Relaxed structures from a DFT study of PH adsorbed on Si-terminated NiSi2(111)

They can include metastable forms and reference structures, such as a clean host or a free molecule. Learned potentials proposed many of the starting structures, and made any amorphous part.

A slab (HNi36PSi72), relaxed in rev-vdW-DF2 with the first 54 atoms held:
110
Lattice="11.5344 0 0 -5.7672 9.9891 0 0 0 25" pbc="T T F"
Si 0 2.22 6
Si 3.845 2.22 6
Si 7.69 2.22 6
Si -1.922 5.55 6
Si 1.922 5.55 6
Si 5.767 5.55 6
Si -3.845 8.879 6
Si 0 8.879 6
Si 3.845 8.879 6
Ni 1.922 1.11 6.785
Ni 5.767 1.11 6.785
Ni 9.612 1.11 6.785
Ni 0 4.44 6.785
Ni 3.845 4.44 6.785
Ni 7.69 4.44 6.785
Ni -1.922 7.769 6.785
Ni 1.922 7.769 6.785
Ni 5.767 7.769 6.785
Si 0 0 7.57
Si 3.845 0 7.57
Si 7.69 0 7.57
Si -1.922 3.33 7.57
Si 1.922 3.33 7.57
Si 5.767 3.33 7.57
Si -3.845 6.659 7.57
Si 0 6.659 7.57
Si 3.845 6.659 7.57
Si 1.922 1.11 9.139
Si 5.767 1.11 9.139
Si 9.612 1.11 9.139
Si 0 4.44 9.139
Si 3.845 4.44 9.139
Si 7.69 4.44 9.139
Si -1.922 7.769 9.139
Si 1.922 7.769 9.139
Si 5.767 7.769 9.139
Ni 0 0 9.924
Ni 3.845 0 9.924
Ni 7.69 0 9.924
Ni -1.922 3.33 9.924
Ni 1.922 3.33 9.924
Ni 5.767 3.33 9.924
Ni -3.845 6.659 9.924
Ni 0 6.659 9.924
Ni 3.845 6.659 9.924
Si 0 2.22 10.709
Si 3.845 2.22 10.709
Si 7.69 2.22 10.709
Si -1.922 5.55 10.709
Si 1.922 5.55 10.709
Si 5.767 5.55 10.709
Si -3.845 8.879 10.709
Si 0 8.879 10.709
Si 3.845 8.879 10.709
Si -1.891 3.309 12.266
Si 1.95 3.316 12.273
Si 5.803 3.316 12.273
Si -3.807 6.637 12.279
Si 0.026 6.635 12.278
Si 3.877 6.646 12.276
Si -5.733 9.97 12.27
Si -1.891 9.968 12.27
Si 1.953 9.97 12.272
Ni 0.029 2.2 13.05
Ni 3.879 2.198 13.05
Ni 7.729 2.2 13.05
Ni -1.888 5.514 13.092
Ni 1.954 5.534 13.065
Ni 5.804 5.534 13.066
Ni -3.806 8.859 13.063
Ni 0.03 8.857 13.062
Ni 3.88 8.867 13.06
Si 1.958 1.093 13.847
Si 5.805 1.092 13.843
Si 3.881 4.421 13.827
Si 9.65 1.098 13.856
Si 0.048 4.412 13.888
Si 7.715 4.412 13.886
Si -1.886 7.744 13.865
Si 1.958 7.752 13.854
Si 5.806 7.751 13.854
Si 0.024 2.179 15.424
Si 3.9 2.186 15.408
Si 7.775 2.179 15.427
Si 3.899 8.846 15.434
Si -3.775 8.868 15.447
Si 0.038 8.867 15.447
Si -1.869 5.51 15.482
Si 1.965 5.522 15.452
Si 5.834 5.523 15.452
Ni 1.976 1.109 16.144
Ni 5.825 1.107 16.14
Ni 3.9 4.426 16.105
Ni 9.668 1.057 16.166
Ni 0.063 4.393 16.206
Ni 7.735 4.394 16.205
Ni -1.867 7.744 16.167
Ni 1.958 7.75 16.154
Ni 5.841 7.751 16.152
Si -1.869 3.279 16.926
Si -3.785 6.632 16.91
Si 0.047 6.631 16.909
Si 3.899 6.693 16.879
Si -5.693 9.975 16.882
Si -1.868 9.983 16.929
Si 1.955 9.975 16.883
Si 1.995 3.297 16.978
Si 5.801 3.296 16.976
P 3.897 3.626 18.352
H 3.895 4.92 18.983

A slab (HNi36PSi72), relaxed in rev-vdW-DF2 with the first 54 atoms held:
110
Lattice="11.5344 0 0 -5.7672 9.9891 0 0 0 25" pbc="T T F"
Si 0 2.22 6
Si 3.845 2.22 6
Si 7.69 2.22 6
Si -1.922 5.55 6
Si 1.922 5.55 6
Si 5.767 5.55 6
Si -3.845 8.879 6
Si 0 8.879 6
Si 3.845 8.879 6
Ni 1.922 1.11 6.785
Ni 5.767 1.11 6.785
Ni 9.612 1.11 6.785
Ni 0 4.44 6.785
Ni 3.845 4.44 6.785
Ni 7.69 4.44 6.785
Ni -1.922 7.769 6.785
Ni 1.922 7.769 6.785
Ni 5.767 7.769 6.785
Si 0 0 7.57
Si 3.845 0 7.57
Si 7.69 0 7.57
Si -1.922 3.33 7.57
Si 1.922 3.33 7.57
Si 5.767 3.33 7.57
Si -3.845 6.659 7.57
Si 0 6.659 7.57
Si 3.845 6.659 7.57
Si 1.922 1.11 9.139
Si 5.767 1.11 9.139
Si 9.612 1.11 9.139
Si 0 4.44 9.139
Si 3.845 4.44 9.139
Si 7.69 4.44 9.139
Si -1.922 7.769 9.139
Si 1.922 7.769 9.139
Si 5.767 7.769 9.139
Ni 0 0 9.924
Ni 3.845 0 9.924
Ni 7.69 0 9.924
Ni -1.922 3.33 9.924
Ni 1.922 3.33 9.924
Ni 5.767 3.33 9.924
Ni -3.845 6.659 9.924
Ni 0 6.659 9.924
Ni 3.845 6.659 9.924
Si 0 2.22 10.709
Si 3.845 2.22 10.709
Si 7.69 2.22 10.709
Si -1.922 5.55 10.709
Si 1.922 5.55 10.709
Si 5.767 5.55 10.709
Si -3.845 8.879 10.709
Si 0 8.879 10.709
Si 3.845 8.879 10.709
Si -1.891 3.316 12.278
Si 1.953 3.312 12.268
Si 5.806 3.311 12.273
Si -3.807 6.638 12.265
Si 0.028 6.639 12.278
Si 3.88 6.639 12.273
Si -5.732 9.969 12.273
Si -1.887 9.965 12.273
Si 1.957 9.969 12.277
Ni 3.877 2.201 13.044
Ni 0.037 2.202 13.061
Ni 7.728 2.201 13.071
Ni -1.892 5.532 13.087
Ni 1.956 5.527 13.061
Ni 5.811 5.533 13.051
Ni -3.809 8.85 13.051
Ni 0.035 8.855 13.072
Ni 3.884 8.856 13.063
Si 1.965 1.084 13.841
Si 5.803 1.089 13.833
Si 3.889 4.415 13.842
Si 9.657 1.088 13.851
Si 0.038 4.418 13.866
Si 7.723 4.413 13.882
Si 1.964 7.741 13.851
Si 5.814 7.742 13.858
Si -1.882 7.753 13.883
Si 0.087 2.187 15.445
Si 3.903 2.186 15.407
Si 1.994 5.491 15.445
Si 5.84 5.538 15.428
Si -3.8 8.821 15.428
Si 3.906 8.844 15.437
Si 7.751 2.197 15.46
Si -1.865 5.517 15.474
Si 0.05 8.838 15.461
Ni 2.006 1.052 16.134
Ni 5.83 1.075 16.119
Ni 3.936 4.396 16.135
Ni 9.691 1.083 16.151
Ni 0.071 4.399 16.17
Ni 7.743 4.405 16.2
Ni -1.866 7.742 16.2
Ni 1.985 7.715 16.151
Ni 5.813 7.742 16.167
Si -1.851 3.296 16.903
Si 2.011 3.278 16.927
Si -3.796 6.632 16.919
Si 0.064 6.615 16.904
Si 3.91 6.598 16.875
Si 2.035 9.925 16.882
Si -5.681 9.963 16.876
Si 5.825 3.273 16.982
Si -1.844 9.967 16.983
P 5.324 1.355 18.435
H 4.069 2.091 18.443

A slab (HNi36PSi72), relaxed in rev-vdW-DF2 with the first 54 atoms held:
110
Lattice="11.5344 0 0 -5.7672 9.9891 0 0 0 25" pbc="T T F"
Si 0 2.22 6
Si 3.845 2.22 6
Si 7.69 2.22 6
Si -1.922 5.55 6
Si 1.922 5.55 6
Si 5.767 5.55 6
Si -3.845 8.879 6
Si 0 8.879 6
Si 3.845 8.879 6
Ni 1.922 1.11 6.785
Ni 5.767 1.11 6.785
Ni 9.612 1.11 6.785
Ni 0 4.44 6.785
Ni 3.845 4.44 6.785
Ni 7.69 4.44 6.785
Ni -1.922 7.769 6.785
Ni 1.922 7.769 6.785
Ni 5.767 7.769 6.785
Si 0 0 7.57
Si 3.845 0 7.57
Si 7.69 0 7.57
Si -1.922 3.33 7.57
Si 1.922 3.33 7.57
Si 5.767 3.33 7.57
Si -3.845 6.659 7.57
Si 0 6.659 7.57
Si 3.845 6.659 7.57
Si 1.922 1.11 9.139
Si 5.767 1.11 9.139
Si 9.612 1.11 9.139
Si 0 4.44 9.139
Si 3.845 4.44 9.139
Si 7.69 4.44 9.139
Si -1.922 7.769 9.139
Si 1.922 7.769 9.139
Si 5.767 7.769 9.139
Ni 0 0 9.924
Ni 3.845 0 9.924
Ni 7.69 0 9.924
Ni -1.922 3.33 9.924
Ni 1.922 3.33 9.924
Ni 5.767 3.33 9.924
Ni -3.845 6.659 9.924
Ni 0 6.659 9.924
Ni 3.845 6.659 9.924
Si 0 2.22 10.709
Si 3.845 2.22 10.709
Si 7.69 2.22 10.709
Si -1.922 5.55 10.709
Si 1.922 5.55 10.709
Si 5.767 5.55 10.709
Si -3.845 8.879 10.709
Si 0 8.879 10.709
Si 3.845 8.879 10.709
Si -1.887 3.316 12.273
Si 1.954 3.309 12.266
Si 5.795 3.316 12.273
Si -3.813 6.646 12.276
Si 0.038 6.636 12.279
Si 3.87 6.636 12.278
Si -5.736 9.97 12.272
Si -1.888 9.97 12.27
Si 1.955 9.968 12.27
Ni 0.039 2.2 13.05
Ni 3.873 2.2 13.05
Ni 7.723 2.198 13.05
Ni -1.886 5.534 13.066
Ni 1.956 5.514 13.092
Ni 5.798 5.535 13.065
Ni -3.809 8.867 13.06
Ni 0.039 8.859 13.063
Ni 3.875 8.857 13.062
Si 5.802 1.092 13.846
Si 9.65 1.092 13.844
Si 7.725 4.421 13.826
Si 1.96 1.098 13.856
Si 0.025 4.412 13.886
Si 3.892 4.412 13.888
Si 1.958 7.744 13.865
Si -1.883 7.751 13.854
Si 5.803 7.752 13.855
Si 0.085 2.18 15.427
Si 3.868 2.179 15.424
Si 7.744 2.187 15.409
Si -3.791 8.847 15.434
Si 0.07 8.868 15.447
Si 3.883 8.867 15.447
Si -1.855 5.524 15.451
Si 1.976 5.511 15.482
Si 5.809 5.523 15.451
Ni 5.821 1.109 16.143
Ni 9.669 1.108 16.141
Ni 7.744 4.426 16.103
Ni 1.977 1.057 16.166
Ni 0.045 4.394 16.205
Ni 3.908 4.393 16.206
Ni 1.977 7.745 16.167
Ni -1.849 7.752 16.152
Ni 5.803 7.75 16.155
Si 1.976 3.279 16.926
Si 0.059 6.632 16.91
Si 3.891 6.631 16.909
Si -3.791 6.694 16.88
Si -5.735 9.975 16.883
Si -1.848 9.977 16.884
Si 1.976 9.984 16.93
Si -1.89 3.296 16.977
Si 5.84 3.296 16.979
P 7.74 3.633 18.351
H 7.739 4.927 18.979
